Relaxed structures from a DFT study of a free-standing (101) film of 4 cation layers cut from anatase (I41/amd) TiO2; 2×1 cell, with 2 × (O replaced by 2 F) on each face per 39 Å² cell

They can include metastable forms, forms that only their symmetry keeps from distorting, and reference structures, such as a clean host or a free molecule. Many lattices were held, and may come from another functional. Learned potentials proposed many of the starting structures, and made any amorphous part.

A film (8 F, 28 O and 16 Ti atoms), relaxed in r2SCAN+rVV10:
52
Lattice="7.5494 0 0 1.8873 5.1251 0 0 0 29.1" pbc="T T F"
F 1.887 0.018 7.023
F 5.662 0.018 7.023
F 3.776 2.819 8.141
F 7.551 2.819 8.141
Ti 3.776 4.725 8.716
Ti 7.55 4.725 8.716
O 1.888 5.015 9.007
O 5.662 5.015 9.006
O 1.888 1.383 9.548
O 5.663 1.383 9.548
Ti 3.775 1.723 9.79
Ti 7.55 1.723 9.79
O 3.773 3.573 10.433
O 7.548 3.573 10.433
O 3.774 1.423 11.622
O 7.549 1.423 11.622
Ti 3.773 3.314 12.292
Ti 7.548 3.314 12.292
O 1.885 3.661 12.501
O 5.66 3.661 12.501
O 1.885 0.003 13.084
O 5.66 0.003 13.084
Ti 3.772 0.357 13.284
Ti 7.547 0.357 13.284
O 3.771 2.222 13.95
O 7.546 2.222 13.95
O 3.772 0.073 15.15
O 7.546 0.073 15.15
Ti 3.77 1.939 15.816
Ti 7.545 1.938 15.816
O 1.883 2.293 16.016
O 5.658 2.293 16.016
O 3.77 3.76 16.599
O 7.545 3.76 16.599
Ti 1.883 4.106 16.808
Ti 5.657 4.106 16.808
O 3.769 0.872 17.478
O 7.543 0.872 17.478
O 1.882 3.848 18.667
O 5.656 3.848 18.667
Ti 3.767 0.572 19.31
Ti 7.542 0.572 19.31
O 1.88 0.913 19.552
O 5.655 0.913 19.552
O 3.768 2.405 20.093
O 7.542 2.405 20.093
Ti 1.88 2.696 20.383
Ti 5.655 2.696 20.384
F 1.88 4.602 20.959
F 5.655 4.602 20.959
F 1.881 2.278 22.077
F 5.655 2.278 22.077
